Relaxed structures from a DFT study of Ag on Co's site at the basal ⟨a⟩ edge dislocation in Co (P63/mmc)

They can include metastable forms and reference structures, such as a clean host or a free molecule. Learned potentials proposed many of the starting structures, and made any amorphous part.

The defect in the dipole's cell (AgCo743, net moment 1233.3 μB), relaxed in RPBE with the first 502 atoms held:
744
Lattice="39.1538 0 0 0.0682 24.4975 2.1788 0 0 8.7151" pbc="T T T"
Co 9.427 5.296 0.511
Co 12.111 5.293 0.528
Co 6.728 5.303 0.561
Co 14.832 5.261 0.603
Co 19.924 0.987 0.742
Co 17.309 1.12 0.718
Co 14.694 1.227 0.691
Co 6.795 1.272 0.68
Co 9.428 1.291 0.673
Co 12.07 1.279 0.676
Co 25.227 4.828 0.71
Co 22.678 4.904 0.705
Co 20.113 5.01 0.694
Co 17.511 5.135 0.667
Co 25.126 0.775 0.777
Co 22.529 0.862 0.76
Co 5.88 9.446 0.857
Co 10.704 9.447 0.927
Co 8.297 9.457 0.914
Co 13.114 9.45 0.887
Co 8.098 3.301 1.234
Co 10.758 3.294 1.22
Co 16.056 3.208 1.316
Co 13.414 3.287 1.257
Co 24.245 15.09 1.342
Co 23.881 2.838 1.432
Co 21.295 2.939 1.408
Co 18.688 3.068 1.37
Co 24.046 6.899 1.417
Co 21.556 6.989 1.432
Co 24.162 10.996 1.392
Co 21.711 11.099 1.433
Co 21.816 15.221 1.413
Co 19.091 7.109 1.463
Co 16.668 7.256 1.538
Co 19.27 11.233 1.478
Co 16.831 11.371 1.524
Co 19.377 15.364 1.459
Co 2.073 15.455 1.482
Co 4.541 15.55 1.504
Co 16.923 15.485 1.489
Co 7.018 15.61 1.521
Co 9.498 15.634 1.53
Co 11.977 15.621 1.527
Co 14.454 15.571 1.511
Co 7.053 11.51 1.598
Co 9.497 11.519 1.625
Co 11.937 11.513 1.614
Co 14.385 11.471 1.573
Co 7.105 7.394 1.748
Co 14.284 7.38 1.679
Co 9.499 7.357 1.81
Co 11.901 7.366 1.789
Co 29.078 17.145 2.542
Co 26.68 17.123 2.584
Co 31.478 17.118 2.581
Co 8.084 5.301 2.708
Co 10.768 5.293 2.689
Co 13.466 5.29 2.739
Co 26.629 12.991 2.748
Co 24.3 17.139 2.715
Co 33.857 17.119 2.71
Co 16.184 5.202 2.819
Co 24.104 8.946 2.848
Co 24.179 13.047 2.793
Co 21.736 13.16 2.842
Co 21.909 17.282 2.842
Co 36.248 17.255 2.838
Co 23.828 0.813 2.948
Co 21.228 0.921 2.93
Co 18.617 1.054 2.909
Co 5.487 1.244 2.867
Co 16.001 1.18 2.883
Co 8.109 1.286 2.854
Co 10.75 1.288 2.852
Co 13.384 1.26 2.861
Co 23.953 4.862 2.887
Co 21.398 4.954 2.88
Co 18.818 5.07 2.862
Co 21.639 9.041 2.872
Co 19.189 9.169 2.905
Co 19.297 13.301 2.887
Co 16.854 13.429 2.932
Co 19.474 17.422 2.902
Co 38.682 17.392 2.898
Co 2 17.507 2.923
Co 17 17.535 2.927
Co 4.494 17.596 2.936
Co 14.507 17.618 2.94
Co 6.996 17.656 2.944
Co 9.501 17.681 2.947
Co 12.005 17.668 2.946
Co 1.774 21.559 2.94
Co 17.234 21.588 2.938
Co 4.356 21.657 2.92
Co 6.929 21.723 2.91
Co 12.077 21.736 2.91
Co 14.652 21.68 2.919
Co 9.502 21.751 2.907
Co 26.424 0.747 2.964
Co 16.754 9.315 2.956
Co 14.325 9.43 3.032
Co 4.591 13.5 2.958
Co 14.402 13.522 2.971
Co 7.047 13.562 2.987
Co 9.499 13.581 2.998
Co 11.949 13.57 2.994
Co 22.46 21.324 3.022
Co 35.703 21.3 3.024
Co 38.328 21.434 2.974
Co 19.834 21.465 2.972
Co 9.501 9.449 3.107
Co 7.091 9.462 3.068
Co 11.908 9.45 3.091
Co 25.101 21.222 3.082
Co 27.752 21.205 3.129
Co 30.413 21.201 3.13
Co 33.064 21.208 3.083
Co 6.774 3.299 3.437
Co 9.428 3.297 3.399
Co 12.088 3.293 3.412
Co 27.871 15.05 3.433
Co 17.375 3.14 3.523
Co 14.736 3.26 3.465
Co 25.459 15.054 3.483
Co 25.169 2.801 3.617
Co 22.59 2.884 3.6
Co 19.995 3.001 3.57
Co 22.799 6.94 3.602
Co 20.319 7.046 3.622
Co 22.936 11.042 3.591
Co 25.389 10.961 3.555
Co 20.49 11.164 3.634
Co 23.031 15.149 3.56
Co 20.598 15.294 3.617
Co 3.142 19.59 3.646
Co 15.861 19.616 3.647
Co 5.689 19.667 3.643
Co 8.231 19.712 3.642
Co 10.772 19.718 3.642
Co 13.314 19.685 3.644
Co 21.213 23.411 3.63
Co 18.601 23.545 3.607
Co 3.012 23.633 3.595
Co 5.606 23.722 3.579
Co 13.402 23.739 3.573
Co 15.998 23.662 3.589
Co 8.2 23.768 3.565
Co 10.802 23.773 3.561
Co 17.873 7.18 3.671
Co 18.051 11.304 3.68
Co 15.61 11.429 3.727
Co 18.152 15.428 3.654
Co 3.305 15.506 3.672
Co 15.69 15.533 3.68
Co 5.779 15.585 3.692
Co 8.258 15.627 3.706
Co 10.738 15.632 3.709
Co 13.216 15.601 3.699
Co 34.491 19.244 3.732
Co 23.664 19.266 3.73
Co 21.01 19.397 3.677
Co 37.147 19.369 3.677
Co 0.583 19.487 3.654
Co 18.421 19.517 3.656
Co 26.449 23.228 3.676
Co 29.087 23.209 3.681
Co 23.829 23.294 3.657
Co 15.473 7.331 3.782
Co 5.828 11.487 3.755
Co 8.277 11.519 3.794
Co 10.717 11.517 3.803
Co 13.16 11.499 3.775
Co 26.388 19.205 3.81
Co 29.078 19.205 3.846
Co 31.767 19.197 3.812
Co 13.095 7.382 3.925
Co 8.299 7.373 3.97
Co 10.701 7.354 3.988
Co 27.876 17.14 4.731
Co 30.28 17.137 4.73
Co 25.489 17.111 4.819
Co 32.668 17.101 4.815
Co 6.728 5.302 4.919
Co 9.427 5.296 4.868
Co 12.111 5.294 4.886
Co 25.404 13.011 4.948
Co 14.694 1.227 5.049
Co 6.795 1.272 5.037
Co 9.428 1.291 5.031
Co 12.07 1.279 5.034
Co 17.511 5.135 5.024
Co 14.831 5.261 4.96
Co 25.342 8.911 5.017
Co 22.87 8.989 5.038
Co 22.956 13.097 4.997
Co 20.517 13.23 5.044
Co 23.109 17.205 4.966
Co 35.048 17.182 4.961
Co 25.126 0.775 5.135
Co 22.529 0.862 5.118
Co 19.924 0.987 5.099
Co 17.309 1.12 5.075
Co 25.227 4.828 5.067
Co 22.678 4.904 5.063
Co 20.113 5.01 5.052
Co 20.412 9.102 5.065
Co 17.97 9.241 5.106
Co 18.077 13.368 5.088
Co 15.628 13.481 5.131
Co 37.459 17.326 5.054
Co 20.697 17.355 5.057
Co 0.76 17.452 5.092
Co 18.241 17.482 5.096
Co 3.245 17.555 5.109
Co 5.744 17.63 5.119
Co 13.257 17.647 5.123
Co 15.755 17.58 5.113
Co 8.248 17.673 5.125
Co 10.753 17.679 5.126
Co 0.477 21.499 5.134
Co 18.531 21.53 5.132
Co 3.067 21.612 5.108
Co 15.941 21.639 5.106
Co 5.642 21.695 5.093
Co 8.215 21.742 5.087
Co 10.789 21.749 5.087
Co 13.364 21.713 5.092
Co 5.88 9.446 5.214
Co 15.539 9.382 5.171
Co 13.114 9.45 5.245
Co 5.819 13.536 5.153
Co 8.274 13.576 5.174
Co 10.724 13.579 5.176
Co 13.175 13.552 5.164
Co 34.384 21.243 5.232
Co 23.78 21.263 5.231
Co 21.144 21.395 5.174
Co 37.018 21.367 5.176
Co 10.704 9.447 5.285
Co 8.297 9.457 5.272
Co 26.425 21.207 5.288
Co 29.083 21.204 5.315
Co 31.741 21.198 5.289
Co 8.099 3.301 5.591
Co 10.759 3.294 5.577
Co 13.414 3.287 5.615
Co 26.667 15.046 5.632
Co 29.075 15.052 5.604
Co 18.688 3.068 5.727
Co 16.056 3.208 5.674
Co 24.162 10.996 5.749
Co 24.245 15.089 5.7
Co 6.902 23.75 5.75
Co 9.5 23.775 5.739
Co 12.103 23.761 5.744
Co 23.881 2.838 5.789
Co 21.295 2.939 5.766
Co 24.046 6.899 5.774
Co 21.556 6.989 5.789
Co 19.091 7.109 5.82
Co 21.711 11.099 5.791
Co 19.27 11.233 5.835
Co 21.816 15.221 5.771
Co 19.377 15.364 5.816
Co 2.073 15.455 5.839
Co 16.923 15.485 5.847
Co 38.447 19.429 5.842
Co 1.865 19.542 5.828
Co 19.71 19.459 5.843
Co 4.416 19.633 5.823
Co 17.138 19.57 5.829
Co 6.96 19.694 5.821
Co 9.501 19.72 5.82
Co 12.043 19.706 5.822
Co 14.587 19.655 5.824
Co 22.522 23.348 5.822
Co 25.137 23.254 5.847
Co 19.906 23.478 5.797
Co 17.298 23.608 5.777
Co 4.309 23.683 5.766
Co 14.7 23.706 5.76
Co 16.668 7.256 5.895
Co 16.831 11.371 5.882
Co 14.385 11.471 5.93
Co 4.541 15.55 5.861
Co 7.018 15.61 5.879
Co 9.498 15.634 5.888
Co 11.977 15.621 5.884
Co 14.454 15.571 5.869
Co 22.325 19.331 5.877
Co 35.831 19.305 5.878
Co 27.766 23.214 5.859
Co 14.284 7.38 6.036
Co 7.053 11.51 5.956
Co 9.497 11.519 5.982
Co 11.937 11.513 5.972
Co 25.026 19.218 5.951
Co 27.737 19.205 6.015
Co 30.42 19.202 6.016
Co 33.129 19.204 5.953
Co 7.105 7.393 6.106
Co 11.901 7.366 6.147
Co 9.498 7.357 6.167
Co 26.68 17.123 6.941
Co 29.078 17.146 6.9
Co 31.477 17.117 6.939
Co 10.768 5.293 7.047
Co 8.084 5.301 7.065
Co 13.467 5.29 7.097
Co 26.629 12.991 7.106
Co 24.3 17.137 7.073
Co 33.857 17.12 7.067
Co 5.487 1.244 7.225
Co 16.001 1.18 7.24
Co 8.109 1.286 7.211
Co 10.75 1.288 7.21
Co 13.385 1.26 7.218
Co 23.953 4.862 7.244
Co 21.398 4.954 7.237
Co 18.818 5.07 7.22
Co 16.184 5.202 7.176
Co 24.104 8.946 7.205
Co 21.639 9.041 7.229
Co 24.179 13.047 7.151
Co 21.736 13.16 7.199
Co 19.297 13.3 7.245
Co 21.909 17.282 7.2
Co 36.248 17.255 7.195
Co 26.424 0.747 7.322
Co 23.828 0.813 7.305
Co 21.228 0.921 7.288
Co 18.617 1.054 7.266
Co 19.189 9.169 7.262
Co 16.754 9.314 7.314
Co 16.854 13.429 7.289
Co 4.591 13.5 7.315
Co 14.402 13.522 7.328
Co 7.047 13.562 7.345
Co 19.474 17.422 7.259
Co 38.682 17.392 7.256
Co 2 17.507 7.28
Co 17.001 17.535 7.285
Co 4.494 17.596 7.293
Co 14.507 17.618 7.297
Co 6.996 17.656 7.302
Co 9.501 17.681 7.305
Co 12.005 17.668 7.304
Co 38.328 21.434 7.332
Co 19.834 21.465 7.33
Co 1.774 21.558 7.298
Co 17.234 21.588 7.296
Co 4.356 21.658 7.278
Co 6.929 21.723 7.268
Co 12.077 21.736 7.267
Co 14.652 21.68 7.276
Co 9.502 21.751 7.265
Co 14.325 9.43 7.389
Co 7.091 9.461 7.426
Co 11.908 9.45 7.449
Co 9.499 13.581 7.356
Co 11.949 13.57 7.351
Co 25.101 21.222 7.439
Co 33.064 21.208 7.441
Co 22.461 21.324 7.38
Co 35.703 21.3 7.382
Co 9.501 9.449 7.464
Co 27.753 21.205 7.486
Co 30.413 21.201 7.487
Co 6.773 3.299 7.794
Co 9.428 3.296 7.756
Co 12.088 3.293 7.769
Co 14.736 3.26 7.823
Co 25.459 15.055 7.841
Co 27.871 15.051 7.79
Co 19.995 3.001 7.927
Co 17.375 3.14 7.881
Co 22.936 11.042 7.948
Co 25.389 10.961 7.912
Co 23.031 15.149 7.917
Co 5.605 23.722 7.937
Co 13.402 23.739 7.93
Co 15.998 23.662 7.947
Co 8.2 23.768 7.922
Co 10.802 23.773 7.919
Co 25.169 2.801 7.975
Co 22.59 2.884 7.958
Co 22.799 6.94 7.959
Co 20.319 7.046 7.98
Co 17.873 7.18 8.028
Co 20.49 11.164 7.992
Co 18.051 11.304 8.037
Co 20.598 15.294 7.975
Co 18.152 15.428 8.011
Co 3.305 15.506 8.03
Co 15.69 15.532 8.037
Co 5.779 15.585 8.049
Co 21.01 19.397 8.035
Co 37.147 19.368 8.035
Co 0.583 19.487 8.012
Co 18.421 19.517 8.013
Co 3.142 19.59 8.003
Co 15.861 19.616 8.005
Co 5.689 19.667 8
Co 8.231 19.712 7.999
Co 10.772 19.718 8
Co 13.314 19.685 8.001
Co 26.449 23.228 8.033
Co 29.087 23.209 8.039
Co 23.829 23.294 8.014
Co 21.214 23.411 7.987
Co 18.601 23.545 7.965
Co 3.012 23.633 7.953
Co 15.473 7.33 8.139
Co 15.61 11.429 8.085
Co 5.828 11.487 8.112
Co 13.16 11.5 8.132
Co 8.258 15.627 8.063
Co 10.738 15.632 8.067
Co 13.216 15.601 8.056
Co 34.491 19.245 8.09
Co 23.664 19.265 8.088
Co 8.276 11.519 8.152
Co 10.717 11.517 8.16
Co 26.389 19.205 8.168
Co 29.079 19.205 8.204
Co 31.768 19.196 8.169
Co 8.298 7.372 8.327
Co 10.701 7.354 8.346
Co 13.095 7.382 8.282
Co 27.876 17.14 9.089
Co 30.281 17.137 9.088
Co 25.489 17.112 9.176
Co 32.668 17.101 9.172
Co 25.404 13.012 9.306
Co 23.109 17.205 9.323
Co 35.048 17.182 9.318
Co 25.342 8.911 9.374
Co 22.87 8.989 9.395
Co 20.412 9.102 9.423
Co 22.956 13.097 9.354
Co 20.517 13.23 9.401
Co 18.077 13.368 9.446
Co 37.459 17.326 9.411
Co 20.697 17.355 9.415
Co 0.76 17.452 9.449
Co 5.642 21.695 9.45
Co 8.215 21.742 9.444
Co 10.789 21.749 9.444
Co 13.364 21.713 9.449
Co 17.97 9.241 9.464
Co 15.539 9.382 9.529
Co 5.819 13.536 9.511
Co 15.628 13.481 9.489
Co 8.274 13.576 9.531
Co 10.724 13.579 9.534
Co 13.175 13.551 9.521
Co 18.241 17.482 9.453
Co 3.245 17.555 9.466
Co 5.744 17.63 9.477
Co 13.257 17.647 9.48
Co 15.755 17.58 9.471
Co 8.248 17.673 9.482
Co 10.753 17.679 9.484
Co 21.144 21.395 9.532
Co 37.018 21.367 9.533
Co 0.477 21.499 9.492
Co 18.531 21.53 9.49
Co 3.066 21.612 9.465
Co 15.941 21.639 9.463
Co 26.425 21.207 9.645
Co 31.741 21.198 9.647
Co 34.384 21.243 9.589
Co 23.78 21.263 9.588
Co 29.083 21.204 9.672
Co 26.667 15.047 9.99
Co 29.075 15.052 9.961
Co 17.298 23.608 10.134
Co 4.309 23.683 10.124
Co 6.902 23.75 10.108
Co 14.7 23.706 10.117
Co 9.5 23.776 10.097
Co 12.103 23.761 10.102
Co 22.325 19.33 10.234
Co 35.831 19.305 10.236
Co 38.447 19.429 10.2
Co 1.865 19.542 10.185
Co 19.71 19.459 10.2
Co 4.416 19.632 10.18
Co 17.138 19.57 10.187
Co 6.96 19.694 10.178
Co 9.501 19.72 10.178
Co 12.043 19.706 10.179
Co 14.587 19.655 10.181
Co 27.766 23.214 10.216
Co 22.522 23.348 10.18
Co 25.137 23.254 10.204
Co 19.906 23.478 10.154
Co 25.026 19.219 10.308
Co 33.129 19.204 10.31
Co 27.738 19.205 10.373
Co 30.42 19.201 10.373
Co 4.017 5.224 0.642
Co 38.118 0.946 0.749
Co 1.571 1.083 0.726
Co 4.183 1.201 0.7
Co 27.764 4.784 0.711
Co 30.304 4.779 0.713
Co 32.846 4.819 0.718
Co 37.959 4.984 0.71
Co 1.385 5.098 0.687
Co 27.723 0.729 0.791
Co 30.324 0.724 0.793
Co 32.92 0.751 0.783
Co 35.516 0.834 0.769
Co 35.4 4.82 0.765
Co 2.82 3.165 1.347
Co 5.454 3.277 1.288
Co 29.027 2.747 1.448
Co 26.455 2.772 1.444
Co 31.6 2.761 1.447
Co 34.169 2.813 1.444
Co 36.766 2.904 1.427
Co 0.202 3.028 1.393
Co 26.541 6.841 1.41
Co 29.039 6.818 1.407
Co 31.534 6.833 1.412
Co 39.054 7.077 1.448
Co 26.614 10.938 1.365
Co 29.063 10.92 1.356
Co 31.513 10.932 1.363
Co 33.964 10.991 1.394
Co 36.431 11.083 1.431
Co 36.336 15.198 1.408
Co 34.029 6.883 1.489
Co 36.581 6.966 1.496
Co 2.337 7.208 1.494
Co 38.875 11.202 1.465
Co 2.162 11.334 1.507
Co 38.775 15.335 1.453
Co 4.732 7.352 1.606
Co 4.604 11.449 1.552
Co 29.069 12.982 2.728
Co 31.51 12.986 2.745
Co 2.692 5.162 2.847
Co 5.368 5.279 2.782
Co 26.577 8.888 2.829
Co 29.054 8.866 2.822
Co 31.533 8.883 2.827
Co 33.962 13.037 2.794
Co 36.408 13.141 2.84
Co 36.815 0.889 2.94
Co 0.268 1.017 2.916
Co 2.878 1.146 2.892
Co 26.495 4.801 2.889
Co 29.033 4.778 2.89
Co 31.573 4.792 2.89
Co 34.117 4.839 2.912
Co 36.679 4.924 2.908
Co 0.092 5.038 2.875
Co 34.012 8.941 2.863
Co 36.493 9.028 2.884
Co 38.951 9.138 2.891
Co 2.239 9.271 2.932
Co 38.85 13.27 2.879
Co 2.14 13.397 2.918
Co 29.023 0.722 2.973
Co 31.623 0.735 2.966
Co 34.219 0.79 2.956
Co 4.668 9.404 2.996
Co 30.277 15.048 3.431
Co 4.136 3.23 3.497
Co 27.839 10.925 3.537
Co 30.287 10.922 3.535
Co 32.689 15.046 3.48
Co 30.313 2.749 3.626
Co 27.741 2.754 3.625
Co 32.884 2.781 3.623
Co 35.465 2.856 3.613
Co 38.058 2.963 3.588
Co 1.508 3.097 3.55
Co 27.789 6.824 3.586
Co 30.289 6.821 3.585
Co 25.292 6.865 3.591
Co 32.784 6.855 3.594
Co 35.308 6.923 3.612
Co 37.82 7.021 3.616
Co 1.122 7.14 3.642
Co 32.739 10.957 3.554
Co 35.2 11.031 3.588
Co 37.655 11.142 3.625
Co 35.119 15.13 3.554
Co 37.554 15.267 3.611
Co 0.845 15.397 3.647
Co 36.956 23.38 3.636
Co 0.413 23.508 3.614
Co 3.54 7.281 3.719
Co 0.942 11.268 3.663
Co 3.382 11.397 3.708
Co 31.723 23.215 3.678
Co 34.342 23.272 3.661
Co 5.92 7.396 3.86
Co 27.849 12.984 4.912
Co 30.288 12.981 4.91
Co 32.733 13.007 4.946
Co 1.389 5.098 5.043
Co 4.018 5.225 4.998
Co 27.815 8.873 5.002
Co 30.29 8.871 5.002
Co 32.764 8.911 5.013
Co 35.254 8.972 5.041
Co 35.186 13.087 4.995
Co 37.63 13.206 5.038
Co 27.722 0.729 5.149
Co 30.322 0.724 5.149
Co 32.918 0.754 5.139
Co 35.516 0.829 5.126
Co 38.121 0.95 5.106
Co 1.573 1.083 5.082
Co 4.183 1.201 5.057
Co 27.763 4.784 5.068
Co 30.299 4.778 5.069
Co 32.833 4.808 5.067
Co 35.396 4.888 5.08
Co 37.971 4.976 5.059
Co 37.731 9.085 5.056
Co 1.022 9.204 5.089
Co 3.455 9.342 5.138
Co 0.918 13.335 5.077
Co 3.365 13.453 5.117
Co 5.454 3.277 5.646
Co 31.481 15.041 5.63
Co 2.821 3.165 5.704
Co 34.004 6.885 5.727
Co 36.608 6.97 5.736
Co 26.614 10.938 5.722
Co 29.062 10.921 5.713
Co 31.511 10.937 5.721
Co 33.969 10.991 5.742
Co 33.903 15.076 5.694
Co 29.026 2.745 5.805
Co 26.454 2.772 5.801
Co 31.598 2.757 5.804
Co 34.174 2.81 5.788
Co 36.76 2.904 5.772
Co 0.205 3.026 5.75
Co 26.54 6.84 5.767
Co 29.036 6.818 5.764
Co 31.525 6.833 5.763
Co 39.062 7.077 5.801
Co 36.428 11.084 5.779
Co 38.877 11.206 5.823
Co 36.335 15.197 5.765
Co 38.775 15.333 5.81
Co 33.035 23.237 5.85
Co 35.649 23.32 5.826
Co 38.262 23.444 5.803
Co 1.714 23.573 5.783
Co 2.34 7.209 5.852
Co 2.163 11.335 5.864
Co 4.604 11.449 5.91
Co 30.407 23.208 5.86
Co 4.733 7.352 5.962
Co 5.368 5.28 7.14
Co 29.069 12.983 7.085
Co 31.509 12.989 7.103
Co 33.959 13.04 7.148
Co 2.878 1.145 7.249
Co 26.493 4.801 7.246
Co 29.028 4.776 7.248
Co 31.558 4.785 7.249
Co 34.075 4.774 7.231
Co 36.724 4.87 7.229
Co 0.107 5.033 7.234
Co 2.695 5.162 7.205
Co 26.576 8.888 7.187
Co 29.05 8.867 7.18
Co 31.521 8.889 7.186
Co 33.983 9 7.185
Co 36.517 9.087 7.211
Co 36.41 13.143 7.195
Co 38.851 13.271 7.237
Co 29.022 0.721 7.33
Co 31.62 0.731 7.323
Co 34.215 0.788 7.31
Co 36.819 0.888 7.293
Co 0.27 1.014 7.272
Co 38.961 9.144 7.251
Co 2.243 9.272 7.29
Co 2.14 13.398 7.276
Co 4.669 9.405 7.354
Co 30.276 15.049 7.789
Co 32.689 15.046 7.838
Co 38.064 2.961 7.95
Co 1.512 3.094 7.909
Co 4.136 3.229 7.855
Co 27.784 6.824 7.944
Co 30.275 6.821 7.944
Co 25.291 6.865 7.949
Co 32.725 6.852 7.937
Co 27.838 10.925 7.895
Co 30.283 10.925 7.894
Co 32.734 10.96 7.914
Co 35.197 11.053 7.946
Co 35.119 15.129 7.912
Co 30.31 2.746 7.985
Co 27.74 2.753 7.983
Co 32.879 2.777 7.985
Co 35.467 2.842 7.967
Ag 35.305 6.915 7.961
Co 37.876 7.02 7.961
Co 1.135 7.14 8.002
Co 37.657 11.142 7.985
Co 0.945 11.27 8.022
Co 37.554 15.267 7.969
Co 0.846 15.397 8.005
Co 31.724 23.216 8.035
Co 34.342 23.272 8.018
Co 36.957 23.38 7.992
Co 0.413 23.509 7.971
Co 3.547 7.281 8.078
Co 3.383 11.397 8.066
Co 5.921 7.397 8.218
Co 27.85 12.984 9.27
Co 30.29 12.981 9.269
Co 32.735 13.011 9.304
Co 27.816 8.872 9.361
Co 30.295 8.87 9.36
Co 32.777 8.897 9.375
Co 35.255 9.041 9.437
Co 37.723 9.071 9.418
Co 1.019 9.203 9.446
Co 35.187 13.085 9.355
Co 37.629 13.21 9.396
Co 0.917 13.335 9.435
Co 3.454 9.341 9.497
Co 3.365 13.453 9.475
Co 31.481 15.043 9.988
Co 33.903 15.075 10.053
Co 1.715 23.572 10.141
Co 30.407 23.207 10.218
Co 33.034 23.236 10.208
Co 35.649 23.322 10.185
Co 38.263 23.443 10.161
